Relaxed structures: I-42d AgGaS2(103) on Fd-3m Si(111)

2 cells of AgGaS2(103) on 9 of Si(111), with [3-1-1] along [2-31]; the film is strained by +4.9% and −4.7% in the plane and −0.3% along its normal. The learned potential PET-MAD placed the film on the substrate, for up to three pairs of terminations. DFT then relaxed up to 6 Å on each side of the interface, with the rest of the substrate held and the rest of the film rigid, and the same atoms of each slab alone.

The interface (32 Ag, 32 Ga, 9 H, 64 S and 144 Si atoms), relaxed in r2SCAN+rVV10:
281
Lattice="-1.9202 9.9774 0 -11.5209 0 0 0 0 64" pbc="T T F"
H -11.509 0.006 7.552
H -7.669 0.006 7.552
H -3.829 0.006 7.552
H -9.589 3.332 7.552
H -5.749 3.332 7.552
H -1.909 3.332 7.552
H -11.509 6.657 7.552
H -7.669 6.657 7.552
H -3.829 6.657 7.552
Si -11.512 0.004 9.046
Si -7.672 0.004 9.046
Si -3.832 0.004 9.046
Si -9.592 3.33 9.046
Si -5.752 3.33 9.046
Si -1.911 3.33 9.046
Si -11.512 6.656 9.046
Si -7.672 6.656 9.046
Si -3.832 6.656 9.046
Si -9.593 1.111 9.802
Si -5.753 1.111 9.802
Si -1.913 1.111 9.802
Si -11.513 4.437 9.802
Si -7.673 4.437 9.802
Si -3.833 4.437 9.802
Si -9.593 7.763 9.802
Si -5.753 7.763 9.802
Si -1.913 7.763 9.802
Si -9.591 1.112 12.151
Si -5.751 1.112 12.151
Si -1.911 1.112 12.151
Si -11.512 4.438 12.151
Si -7.671 4.438 12.151
Si -3.831 4.438 12.151
Si -9.591 7.764 12.151
Si -5.751 7.764 12.151
Si -1.911 7.764 12.151
Si -11.511 2.22 12.931
Si -7.671 2.22 12.931
Si -3.831 2.22 12.931
Si -9.591 5.546 12.931
Si -5.751 5.546 12.931
Si -1.911 5.546 12.931
Si -11.511 8.872 12.931
Si -7.671 8.872 12.931
Si -3.831 8.872 12.931
Si -11.521 2.217 15.277
Si -7.681 2.217 15.277
Si -3.84 2.217 15.277
Si -9.601 5.543 15.277
Si -5.76 5.543 15.277
Si -1.92 5.543 15.277
Si -11.521 8.869 15.277
Si -7.681 8.869 15.277
Si -3.84 8.869 15.277
Si -7.681 0 16.061
Si -3.84 0 16.061
Si 0 0 16.061
Si -9.601 3.326 16.061
Si -5.76 3.326 16.061
Si -1.92 3.326 16.061
Si -11.521 6.652 16.061
Si -7.681 6.652 16.061
Si -3.84 6.652 16.061
Si -7.681 0 18.413
Si -3.84 0 18.413
Si 0 0 18.413
Si -9.601 3.326 18.413
Si -5.76 3.326 18.413
Si -1.92 3.326 18.413
Si -11.521 6.652 18.413
Si -7.681 6.652 18.413
Si -3.84 6.652 18.413
Si -9.601 1.109 19.197
Si -5.76 1.109 19.197
Si -1.92 1.109 19.197
Si -11.521 4.434 19.197
Si -7.681 4.434 19.197
Si -3.84 4.434 19.197
Si -9.601 7.76 19.197
Si -5.76 7.76 19.197
Si -1.92 7.76 19.197
Si -9.601 1.109 21.549
Si -5.76 1.109 21.549
Si -1.92 1.109 21.549
Si -11.521 4.434 21.549
Si -7.681 4.434 21.549
Si -3.84 4.434 21.549
Si -9.601 7.76 21.549
Si -5.76 7.76 21.549
Si -1.92 7.76 21.549
Si -11.521 2.217 22.332
Si -7.681 2.217 22.332
Si -3.84 2.217 22.332
Si -9.601 5.543 22.332
Si -5.76 5.543 22.332
Si -1.92 5.543 22.332
Si -11.521 8.869 22.332
Si -7.681 8.869 22.332
Si -3.84 8.869 22.332
Si -11.521 2.217 24.684
Si -7.681 2.217 24.684
Si -3.84 2.217 24.684
Si -9.601 5.543 24.684
Si -5.76 5.543 24.684
Si -1.92 5.543 24.684
Si -11.521 8.869 24.684
Si -7.681 8.869 24.684
Si -3.84 8.869 24.684
Si -7.681 0 25.468
Si -3.84 0 25.468
Si 0 0 25.468
Si -9.601 3.326 25.468
Si -5.76 3.326 25.468
Si -1.92 3.326 25.468
Si -11.521 6.652 25.468
Si -7.681 6.652 25.468
Si -3.84 6.652 25.468
Si -7.694 0.012 27.822
Si -5.772 3.349 27.821
Si -1.906 3.35 27.818
Si -11.512 6.607 27.828
Si -7.683 6.64 27.81
Si -3.85 6.669 27.84
Si -13.428 9.966 27.793
Si -5.783 9.959 27.795
Si -9.617 3.332 27.885
Si -1.928 1.101 28.47
Si -9.625 1.089 28.647
Si -5.756 1.126 28.562
Si -3.839 4.441 28.591
Si -9.599 7.759 28.557
Si -5.8 7.76 28.642
Si -1.887 7.756 28.578
Si -7.681 4.451 28.672
Si -11.539 4.425 28.766
Si -1.905 1.114 30.765
Si -5.743 1.131 30.894
Si -3.816 4.454 30.933
Si -9.557 7.752 30.885
Si -1.896 7.753 30.921
Si -9.647 1.073 31.026
Si -5.843 7.788 31.019
Si -7.673 4.482 31.061
Si -11.565 4.44 31.212
Si -7.694 2.218 31.633
Si -3.855 8.877 31.563
Si -3.771 2.208 31.657
Si -11.606 2.125 31.848
Si -5.69 5.561 31.796
Si -11.445 8.791 31.773
Si -7.767 8.961 31.836
Si -9.582 5.6 31.854
Si -2.013 5.624 31.881
S -3.754 8.836 33.707
S -7.63 2.034 33.763
S -3.382 2.037 33.771
Ga -1.169 1.242 33.854
S -5.299 5.675 33.941
Ga -3.071 6.463 33.945
S -10.884 8.47 33.949
Ga -8.818 9.762 33.932
Ga -9.833 6.089 34.214
S -11.434 4.589 34.831
Ag -9.794 2.686 34.923
Ag -5.11 3.346 35.185
S -11.632 0.969 35.804
S -5.91 0.231 35.903
S -8.278 6.332 35.92
S -2.448 6.724 36.132
Ag -12.391 8.685 36.094
Ag -6.548 8.066 36.526
Ga -6.904 4.504 36.606
Ga -1.173 4.91 36.707
S -2.711 3.222 36.958
S -8.457 2.889 37.12
Ga -7.345 0.957 37.497
Ga -1.627 1.296 37.464
Ag -9.474 7.094 38.007
S -10.808 9.31 37.978
S -4.983 9.528 37.951
Ag -3.992 7.188 38.111
S -11.456 5.474 38.534
S -5.803 5.457 38.479
Ag -9.958 3.482 38.966
Ag -4.198 3.482 38.966
S -11.671 1.585 39.167
S -5.91 1.585 39.167
Ga -12.277 9.792 39.674
Ga -6.517 9.792 39.674
S -7.93 8.002 39.967
S -2.17 8.002 39.967
Ga -12.658 6.034 40.408
Ga -6.897 6.034 40.408
S -8.468 4.41 40.85
S -2.708 4.41 40.85
Ag -7.32 2.182 41.163
Ag -1.559 2.182 41.163
S -9.086 0.38 41.489
S -3.326 0.38 41.489
Ag -9.488 8.375 41.907
Ag -3.727 8.375 41.907
S -11.2 6.478 42.108
S -5.439 6.478 42.108
Ga -9.886 4.708 42.615
Ga -4.126 4.708 42.615
S -11.3 2.917 42.908
S -5.539 2.917 42.908
Ga -10.267 0.95 43.349
Ga -4.506 0.95 43.349
S -7.998 9.303 43.791
S -2.237 9.303 43.791
Ag -12.609 7.075 44.103
Ag -6.849 7.075 44.103
S -8.616 5.274 44.43
S -2.855 5.274 44.43
Ag -7.096 3.291 44.847
Ag -1.336 3.291 44.847
S -8.809 1.394 45.048
S -3.048 1.394 45.048
Ga -9.415 9.601 45.555
Ga -3.655 9.601 45.555
S -10.829 7.811 45.849
S -5.068 7.811 45.849
Ga -9.796 5.843 46.29
Ga -4.035 5.843 46.29
S -11.367 4.219 46.732
S -5.607 4.219 46.732
Ag -10.218 1.991 47.044
Ag -4.458 1.991 47.044
S -6.225 0.189 47.37
S -0.464 0.189 47.37
Ag -12.386 8.184 47.788
Ag -6.626 8.184 47.788
S -8.338 6.287 47.989
S -2.578 6.287 47.989
Ga -7.024 4.517 48.496
Ga -1.264 4.517 48.496
S -8.438 2.726 48.789
S -2.677 2.726 48.789
Ga -7.405 0.759 49.23
Ga -1.645 0.759 49.23
S -10.896 9.112 49.672
S -5.136 9.112 49.672
Ag -9.748 6.884 49.984
Ag -3.987 6.884 49.984
S -11.514 5.082 50.311
S -5.754 5.082 50.311
Ag -9.995 3.1 50.728
Ag -4.235 3.1 50.728
S -11.707 1.202 50.929
S -5.947 1.202 50.929
Ga -12.319 9.39 51.403
Ga -6.559 9.39 51.403
S -8.004 7.646 51.742
S -2.244 7.646 51.742
Ga -6.917 5.692 52.176
Ga -1.156 5.692 52.176
S -8.539 4.106 52.592
S -2.779 4.106 52.592
Ag -7.434 1.857 52.906
Ag -1.673 1.857 52.906
S -11.039 9.93 53.233
S -5.279 9.93 53.233
S -11.282 6.151 53.925
S -5.522 6.151 53.925
Ag -9.413 8.017 53.87
Ag -3.653 8.017 53.87
Ga -9.861 4.437 54.452
Ga -4.101 4.437 54.452
S -11.233 2.501 54.59
S -5.473 2.501 54.59
Ga -10.759 0.319 54.713
Ga -4.998 0.319 54.713
Ag -7.48 6.561 55.528
Ag -1.72 6.561 55.528
Ag -7.234 3.488 55.808
Ag -1.473 3.488 55.808
S -8.126 8.979 55.879
S -2.366 8.979 55.879
S -9.039 4.835 56.47
S -3.278 4.835 56.47

The strained slab of I-42d AgGaS2(103) alone (32 Ag, 32 Ga and 64 S atoms), relaxed in r2SCAN+rVV10:
128
Lattice="-1.9202 9.9774 0 -11.5209 0 0 0 0 38.4" pbc="T T F"
S -8.934 1.621 7.38
S -3.174 1.622 7.379
S -10.792 8.141 8.432
S -5.031 8.142 8.432
Ga -7.966 0.261 8.67
Ga -2.206 0.261 8.669
Ag -9.61 2.68 9.421
Ag -3.849 2.68 9.421
S -11.286 4.631 9.544
S -5.525 4.631 9.544
Ga -10.077 6.487 9.687
Ga -4.316 6.487 9.686
S -6.254 0.633 10.092
S -0.494 0.633 10.091
Ag -12.283 8.709 10.402
Ag -6.522 8.709 10.402
S -8.181 6.743 10.817
S -2.421 6.744 10.817
Ga -6.961 4.845 11.294
Ga -1.201 4.845 11.294
S -8.418 3.133 11.611
S -2.658 3.134 11.61
Ga -7.349 1.148 11.998
Ga -1.589 1.149 11.998
S -10.891 9.531 12.449
S -5.131 9.531 12.449
Ag -9.736 7.288 12.747
Ag -3.976 7.288 12.748
S -11.494 5.491 13.121
S -5.734 5.491 13.121
Ag -9.985 3.51 13.529
Ag -4.224 3.51 13.529
S -11.697 1.612 13.73
S -5.937 1.612 13.73
Ga -12.303 9.82 14.237
Ga -6.543 9.82 14.237
S -7.957 8.029 14.53
S -2.196 8.029 14.53
Ga -12.684 6.062 14.971
Ga -6.924 6.062 14.971
S -8.495 4.438 15.413
S -2.735 4.438 15.413
Ag -7.346 2.209 15.725
Ag -1.586 2.209 15.725
S -9.113 0.408 16.052
S -3.353 0.408 16.052
Ag -9.514 8.403 16.469
Ag -3.754 8.403 16.469
S -11.226 6.505 16.671
S -5.466 6.505 16.671
Ga -9.912 4.736 17.178
Ga -4.152 4.736 17.178
S -11.326 2.945 17.471
S -5.566 2.945 17.471
Ga -10.293 0.977 17.912
Ga -4.533 0.977 17.912
S -8.024 9.331 18.354
S -2.264 9.331 18.354
Ag -12.636 7.102 18.666
Ag -6.875 7.102 18.666
S -8.642 5.301 18.993
S -2.882 5.301 18.993
Ag -7.123 3.319 19.41
Ag -1.363 3.319 19.41
S -8.835 1.421 19.611
S -3.075 1.421 19.611
Ga -9.442 9.629 20.118
Ga -3.681 9.629 20.118
S -10.855 7.838 20.412
S -5.095 7.838 20.412
Ga -9.823 5.871 20.853
Ga -4.062 5.871 20.853
S -11.394 4.246 21.295
S -5.633 4.246 21.295
Ag -10.245 2.018 21.607
Ag -4.484 2.018 21.607
S -6.251 0.217 21.933
S -0.491 0.217 21.933
Ag -12.413 8.212 22.351
Ag -6.652 8.212 22.351
S -8.364 6.314 22.552
S -2.604 6.314 22.552
Ga -7.051 4.545 23.059
Ga -1.29 4.545 23.059
S -8.464 2.754 23.352
S -2.704 2.754 23.352
Ga -7.431 0.786 23.793
Ga -1.671 0.786 23.793
S -10.923 9.14 24.235
S -5.162 9.14 24.235
Ag -9.774 6.911 24.547
Ag -4.013 6.911 24.547
S -11.541 5.11 24.874
S -5.78 5.11 24.874
Ag -10.022 3.128 25.291
Ag -4.261 3.128 25.291
S -11.734 1.23 25.493
S -5.974 1.23 25.493
Ga -12.346 9.417 25.966
Ga -6.585 9.417 25.966
S -8.031 7.673 26.305
S -2.27 7.673 26.305
Ga -6.943 5.72 26.739
Ga -1.183 5.72 26.739
S -8.566 4.133 27.155
S -2.805 4.133 27.155
Ag -7.46 1.885 27.469
Ag -1.7 1.885 27.469
S -11.066 9.957 27.796
S -5.305 9.957 27.796
Ag -9.44 8.045 28.433
Ag -3.679 8.045 28.433
S -11.309 6.178 28.488
S -5.548 6.178 28.488
Ga -9.888 4.464 29.015
Ga -4.128 4.464 29.015
S -11.259 2.528 29.153
S -5.499 2.528 29.153
Ga -10.785 0.346 29.276
Ga -5.025 0.346 29.276
Ag -7.507 6.589 30.091
Ag -1.746 6.589 30.091
Ag -7.26 3.515 30.371
Ag -1.5 3.515 30.371
S -8.153 9.007 30.442
S -2.392 9.007 30.442
S -9.065 4.862 31.033
S -3.305 4.862 31.033

The interface (32 Ag, 32 Ga, 9 H, 64 S and 144 Si atoms), relaxed in r2SCAN+rVV10:
281
Lattice="-1.9202 9.9774 0 -11.5209 0 0 0 0 64" pbc="T T F"
H -11.509 0.006 7.472
H -7.669 0.006 7.472
H -3.829 0.006 7.472
H -9.589 3.332 7.472
H -5.749 3.332 7.472
H -1.909 3.332 7.472
H -11.509 6.657 7.472
H -7.669 6.657 7.472
H -3.829 6.657 7.472
Si -11.512 0.004 8.966
Si -7.672 0.004 8.966
Si -3.832 0.004 8.966
Si -9.592 3.33 8.966
Si -5.752 3.33 8.966
Si -1.911 3.33 8.966
Si -11.512 6.656 8.966
Si -7.672 6.656 8.966
Si -3.832 6.656 8.966
Si -9.593 1.111 9.722
Si -5.753 1.111 9.722
Si -1.913 1.111 9.722
Si -11.513 4.437 9.722
Si -7.673 4.437 9.722
Si -3.833 4.437 9.722
Si -9.593 7.763 9.722
Si -5.753 7.763 9.722
Si -1.913 7.763 9.722
Si -9.591 1.112 12.071
Si -5.751 1.112 12.071
Si -1.911 1.112 12.071
Si -11.512 4.438 12.071
Si -7.671 4.438 12.071
Si -3.831 4.438 12.071
Si -9.591 7.764 12.071
Si -5.751 7.764 12.071
Si -1.911 7.764 12.071
Si -11.511 2.22 12.851
Si -7.671 2.22 12.851
Si -3.831 2.22 12.851
Si -9.591 5.546 12.851
Si -5.751 5.546 12.851
Si -1.911 5.546 12.851
Si -11.511 8.872 12.851
Si -7.671 8.872 12.851
Si -3.831 8.872 12.851
Si -11.521 2.217 15.197
Si -7.681 2.217 15.197
Si -3.84 2.217 15.197
Si -9.601 5.543 15.197
Si -5.76 5.543 15.197
Si -1.92 5.543 15.197
Si -11.521 8.869 15.197
Si -7.681 8.869 15.197
Si -3.84 8.869 15.197
Si -7.681 0 15.981
Si -3.84 0 15.981
Si 0 0 15.981
Si -9.601 3.326 15.981
Si -5.76 3.326 15.981
Si -1.92 3.326 15.981
Si -11.521 6.652 15.981
Si -7.681 6.652 15.981
Si -3.84 6.652 15.981
Si -7.681 0 18.333
Si -3.84 0 18.333
Si 0 0 18.333
Si -9.601 3.326 18.333
Si -5.76 3.326 18.333
Si -1.92 3.326 18.333
Si -11.521 6.652 18.333
Si -7.681 6.652 18.333
Si -3.84 6.652 18.333
Si -9.601 1.109 19.117
Si -5.76 1.109 19.117
Si -1.92 1.109 19.117
Si -11.521 4.434 19.117
Si -7.681 4.434 19.117
Si -3.84 4.434 19.117
Si -9.601 7.76 19.117
Si -5.76 7.76 19.117
Si -1.92 7.76 19.117
Si -9.601 1.109 21.468
Si -5.76 1.109 21.468
Si -1.92 1.109 21.468
Si -11.521 4.434 21.468
Si -7.681 4.434 21.468
Si -3.84 4.434 21.468
Si -9.601 7.76 21.468
Si -5.76 7.76 21.468
Si -1.92 7.76 21.468
Si -11.521 2.217 22.252
Si -7.681 2.217 22.252
Si -3.84 2.217 22.252
Si -9.601 5.543 22.252
Si -5.76 5.543 22.252
Si -1.92 5.543 22.252
Si -11.521 8.869 22.252
Si -7.681 8.869 22.252
Si -3.84 8.869 22.252
Si -11.521 2.217 24.604
Si -7.681 2.217 24.604
Si -3.84 2.217 24.604
Si -9.601 5.543 24.604
Si -5.76 5.543 24.604
Si -1.92 5.543 24.604
Si -11.521 8.869 24.604
Si -7.681 8.869 24.604
Si -3.84 8.869 24.604
Si -7.681 0 25.388
Si -3.84 0 25.388
Si 0 0 25.388
Si -9.601 3.326 25.388
Si -5.76 3.326 25.388
Si -1.92 3.326 25.388
Si -11.521 6.652 25.388
Si -7.681 6.652 25.388
Si -3.84 6.652 25.388
Si -9.588 3.301 27.734
Si -5.74 3.347 27.728
Si -1.951 3.324 27.73
Si -3.839 6.668 27.746
Si -9.601 9.964 27.745
Si -5.756 9.97 27.718
Si -0.002 0.009 27.752
Si -7.727 6.632 27.768
Si -11.516 6.655 27.763
Si -5.751 1.119 28.445
Si -11.528 4.4 28.449
Si -9.59 1.092 28.549
Si -1.937 1.108 28.526
Si -7.672 4.396 28.538
Si -5.796 7.75 28.467
Si -1.915 7.775 28.542
Si -3.838 4.471 28.564
Si -9.621 7.777 28.634
Si -5.662 1.145 30.754
Si -11.501 4.407 30.772
Si -5.78 7.771 30.812
Si -9.576 1.093 30.921
Si -2.004 1.121 30.881
Si -7.687 4.358 30.902
Si -3.853 4.422 30.942
Si -1.937 7.816 30.914
Si -9.582 7.794 31.065
Si -11.564 2.166 31.6
Si -9.593 5.465 31.624
Si -5.831 5.564 31.608
Si -1.872 5.562 31.57
Si -3.897 8.881 31.588
Si -7.577 2.107 31.674
Si -7.592 8.974 31.668
Si -3.855 2.237 31.784
Si -11.611 8.924 31.887
Ag -10.586 7.055 33.534
S -1.078 5.406 33.6
Ag -10.065 4.19 33.713
Ag -4.685 7.936 33.733
S -7.144 1.725 33.791
S -11.502 1.919 33.789
S -5.848 5.662 33.798
Ag -4.34 2.928 34.045
Ga -7.645 9.799 33.988
Ga -12.495 9.733 34.178
S -8.831 8.047 35.007
S -2.686 8.361 35.135
Ga -7.53 6.23 35.309
Ag -2.002 2.017 35.409
Ga -2.095 6.194 35.44
S -4.332 0.6 35.888
S -3.357 4.366 35.917
S -8.961 4.517 35.877
Ag -8.027 2.187 36.156
S -9.694 0.382 36.285
Ag -4.651 8.853 36.732
S -11.954 6.432 36.993
S -6.069 6.684 37.007
Ag -10.361 8.311 37.016
Ga -10.615 4.687 37.465
Ga -4.899 4.798 37.489
S -12.046 2.903 37.614
S -6.26 2.987 37.776
Ga -10.959 0.979 38.113
Ga -5.198 0.993 38.063
S -8.735 9.367 38.621
S -2.974 9.367 38.621
Ag -7.586 7.139 38.933
Ag -1.826 7.139 38.933
S -9.353 5.337 39.26
S -3.592 5.337 39.26
Ag -7.834 3.355 39.677
Ag -2.073 3.355 39.677
S -9.546 1.457 39.878
S -3.785 1.457 39.878
Ga -10.152 9.665 40.385
Ga -4.392 9.665 40.385
S -11.566 7.874 40.679
S -5.805 7.874 40.679
Ga -10.533 5.907 41.12
Ga -4.773 5.907 41.12
S -12.104 4.283 41.562
S -6.344 4.283 41.562
Ag -10.956 2.054 41.874
Ag -5.195 2.054 41.874
S -6.962 0.253 42.2
S -1.201 0.253 42.2
Ag -7.363 8.248 42.618
Ag -1.602 8.248 42.618
S -9.075 6.351 42.819
S -3.315 6.351 42.819
Ga -7.761 4.581 43.326
Ga -2.001 4.581 43.326
S -9.175 2.79 43.619
S -3.414 2.79 43.619
Ga -8.142 0.823 44.06
Ga -2.382 0.823 44.06
S -11.633 9.176 44.502
S -5.873 9.176 44.502
Ag -10.485 6.948 44.814
Ag -4.724 6.948 44.814
S -12.251 5.146 45.141
S -6.491 5.146 45.141
Ag -10.732 3.164 45.558
Ag -4.972 3.164 45.558
S -6.684 1.266 45.76
S -0.924 1.266 45.76
Ga -13.051 9.474 46.267
Ga -7.29 9.474 46.267
S -8.704 7.683 46.56
S -2.944 7.683 46.56
Ga -7.671 5.716 47.001
Ga -1.911 5.716 47.001
S -9.242 4.091 47.443
S -3.482 4.091 47.443
Ag -8.094 1.863 47.755
Ag -2.333 1.863 47.755
S -9.861 0.062 48.082
S -4.1 0.062 48.082
Ag -10.261 8.057 48.499
Ag -4.501 8.057 48.499
S -11.974 6.16 48.7
S -6.213 6.16 48.7
Ga -10.66 4.39 49.207
Ga -4.899 4.39 49.207
S -6.313 2.599 49.501
S -0.552 2.599 49.501
Ga -11.041 0.631 49.941
Ga -5.28 0.631 49.941
S -8.771 8.985 50.383
S -3.011 8.985 50.383
Ag -7.623 6.756 50.696
Ag -1.862 6.756 50.696
S -9.399 4.966 51.034
S -3.639 4.966 51.034
Ag -7.876 2.982 51.482
Ag -2.115 2.982 51.482
S -9.604 1.082 51.682
S -3.843 1.082 51.682
Ga -10.176 9.285 52.135
Ga -4.415 9.285 52.135
S -11.661 7.54 52.43
S -5.901 7.54 52.43
Ga -10.573 5.634 52.897
Ga -4.812 5.634 52.897
S -11.998 3.797 53.319
S -6.238 3.797 53.319
Ag -10.882 1.528 53.868
Ag -5.121 1.528 53.868
S -8.956 9.792 53.978
S -3.196 9.792 53.978
Ga -8.116 3.983 54.482
Ga -2.356 3.983 54.482
S -9.11 5.946 54.603
S -3.35 5.946 54.603
Ag -12.99 7.819 54.634
Ag -7.23 7.819 54.634
Ga -8.721 0.223 55.419
Ga -2.96 0.223 55.419
S -9.185 2.437 55.653
S -3.424 2.437 55.653
S -11.83 8.878 56.542
S -6.07 8.878 56.542

The strained slab of I-42d AgGaS2(103) alone (32 Ag, 32 Ga and 64 S atoms), relaxed in r2SCAN+rVV10:
128
Lattice="-1.9202 9.9774 0 -11.5209 0 0 0 0 38.4" pbc="T T F"
S -12.354 5.716 7.526
S -6.596 5.717 7.526
S -6.543 1.604 7.883
S -0.786 1.603 7.884
Ag -10.569 7.141 8.159
Ag -4.81 7.14 8.158
Ag -11.136 3.715 8.452
Ag -5.374 3.717 8.451
Ga -11.5 0.125 9.199
Ga -5.739 0.125 9.198
S -8.682 8.092 9.279
S -2.922 8.091 9.277
Ga -7.55 6.058 9.485
Ga -1.789 6.057 9.485
Ag -7.775 2.256 9.968
Ag -2.017 2.252 9.97
S -9.167 4.409 9.968
S -3.406 4.408 9.968
S -9.803 0.477 10.626
S -4.043 0.476 10.627
Ag -10.364 8.36 11.178
Ag -4.602 8.36 11.177
S -11.967 6.439 11.318
S -6.206 6.44 11.317
Ga -10.566 4.711 11.757
Ga -4.805 4.711 11.756
S -12.04 2.958 12.05
S -6.279 2.958 12.05
Ga -10.991 1.013 12.522
Ga -5.23 1.012 12.523
S -8.731 9.361 12.959
S -2.97 9.361 12.959
Ag -7.582 7.133 13.271
Ag -1.822 7.133 13.271
S -9.349 5.331 13.598
S -3.589 5.331 13.598
Ag -7.83 3.349 14.015
Ag -2.07 3.349 14.015
S -9.542 1.451 14.216
S -3.782 1.451 14.216
Ga -10.148 9.659 14.723
Ga -4.388 9.659 14.723
S -11.562 7.868 15.016
S -5.802 7.868 15.016
Ga -10.529 5.901 15.457
Ga -4.769 5.901 15.457
S -12.1 4.277 15.899
S -6.34 4.277 15.899
Ag -10.952 2.049 16.211
Ag -5.191 2.049 16.211
S -6.958 0.247 16.538
S -1.198 0.247 16.538
Ag -7.359 8.242 16.955
Ag -1.599 8.242 16.955
S -9.071 6.345 17.157
S -3.311 6.345 17.157
Ga -7.758 4.575 17.663
Ga -1.997 4.575 17.663
S -9.171 2.784 17.957
S -3.411 2.784 17.957
Ga -8.138 0.817 18.398
Ga -2.378 0.817 18.398
S -11.63 9.17 18.84
S -5.869 9.17 18.84
Ag -10.481 6.942 19.152
Ag -4.72 6.942 19.152
S -12.248 5.14 19.479
S -6.487 5.14 19.479
Ag -10.729 3.158 19.896
Ag -4.968 3.158 19.896
S -6.68 1.26 20.097
S -0.92 1.26 20.097
Ga -13.047 9.468 20.604
Ga -7.287 9.468 20.604
S -8.7 7.677 20.897
S -2.94 7.677 20.897
Ga -7.668 5.71 21.338
Ga -1.907 5.71 21.338
S -9.239 4.086 21.78
S -3.478 4.086 21.78
Ag -8.09 1.857 22.093
Ag -2.329 1.857 22.093
S -9.857 0.056 22.419
S -4.096 0.056 22.419
Ag -10.258 8.051 22.836
Ag -4.497 8.051 22.836
S -11.97 6.154 23.038
S -6.21 6.154 23.038
Ga -10.656 4.384 23.545
Ga -4.896 4.384 23.545
S -6.309 2.593 23.838
S -0.549 2.593 23.838
Ga -11.037 0.626 24.279
Ga -5.277 0.626 24.279
S -8.768 8.979 24.721
S -3.007 8.979 24.721
Ag -7.619 6.751 25.033
Ag -1.859 6.751 25.033
S -9.396 4.96 25.371
S -3.635 4.96 25.371
Ag -7.872 2.976 25.82
Ag -2.112 2.976 25.82
S -9.6 1.076 26.02
S -3.839 1.076 26.02
Ga -10.172 9.279 26.473
Ga -4.412 9.279 26.473
S -11.657 7.534 26.768
S -5.897 7.534 26.768
Ga -10.569 5.628 27.235
Ga -4.808 5.628 27.235
S -11.994 3.791 27.656
S -6.234 3.791 27.656
Ag -10.878 1.522 28.205
Ag -5.117 1.522 28.205
S -8.952 9.786 28.315
S -3.192 9.786 28.315
Ga -8.113 3.977 28.82
Ga -2.352 3.977 28.82
S -9.106 5.94 28.941
S -3.346 5.94 28.941
Ag -12.986 7.813 28.972
Ag -7.226 7.813 28.972
Ga -8.717 0.217 29.757
Ga -2.956 0.217 29.757
S -9.181 2.431 29.991
S -3.42 2.431 29.991
S -11.827 8.872 30.879
S -6.066 8.872 30.879
